K2MgTe2 (Ibam)

This crystal was derived from Fr2ZnTe2 (Ibam; itself a constructed crystal) by replacing Zn by Cd, then replacing Fr by K, then replacing Cd by Mg.

Method
Our DFT code relaxed the cell in r2SCAN, with our DFT code's soft PAW datasets, plane waves to 500 eV, Gaussian smearing of 0.02 eV. That geometry also served for MGGAC (VASP). A copy was also relaxed with PBEsol (our DFT code) and the machine-learned potential PET-OMAD-S+D3(BJ).

Computing times, on virtual CPUs of a shared Intel Xeon server
Method | k-points | One run
r2SCAN (our DFT code) | 5×5×5 | 2.8 min on 1 CPU
PBEsol (our DFT code) | 5×5×5 | 1.9 min on 1 CPU
MGGAC (VASP) | 5×5×5 | not given
r2SCAN+SOC (our DFT code) | 5×5×5 | 2.8 min on 4 CPUs
CAM-B3LYP (VASP) | 3×3×3 | not given
HSE06 (our DFT code) | 3×3×3 | 2.2 min on 2 CPUs
PET-OMAD-S+D3(BJ) | n/a | under 1 s on 1 CPU
One run is the wall time to compute the 10-atom cell from scratch, at fixed geometry with those k-points, plus any analysis of its bands, orbitals and charges, which differs between methods.

Spin-orbit coupling is left out of the properties listed below, though the crystal holds Te. MGGAC is a meta-GGA whose exchange comes from a model hole and depends on the kinetic energy density alone.

Structure
The crystal is orthorhombic, Ibam (No. 72), with a = 7.589 Å, b = 14.200 Å, c = 7.023 Å. Its sites are Mg 4a (0, 0, 1/4); Te 8j (0.296, 0.3911, 0); K 8j (0.331, 0.1437, 0).

Properties
Property | r2SCAN | PBEsol | PET-OMAD-S+D3(BJ) | MGGAC
Band gap (eV) | 2.94 | 2.32 | n/a | 3.87
Formation energy (eV/atom) | −1.249 | −1.018 | −1.016 | n/a
Volume per atom (Å³) | 37.84 | 36.82 | 34.28 | n/a
Mean static permittivity | 7.6 | 8.4 | n/a | n/a
Bulk modulus (GPa) | n/a | 18 | 21 | n/a
Harmonic-mean electron mass (m_e) | 0.256 | 0.231 | n/a | 0.293
Harmonic-mean hole mass (m_e) | 1.81 | 1.57 | n/a | 2.03

In r2SCAN the gap is indirect; the valence edge is mainly Te p; the conduction edge is mainly K s and Te s. CAM-B3LYP typically makes a semiconductor's gap 2.5 eV too wide. The hybrid CAM-B3LYP in the program VASP disagrees on the band gap, giving 5.73 eV.

Stability
At 0 K, r2SCAN finds no imaginary vibration at the zone centre.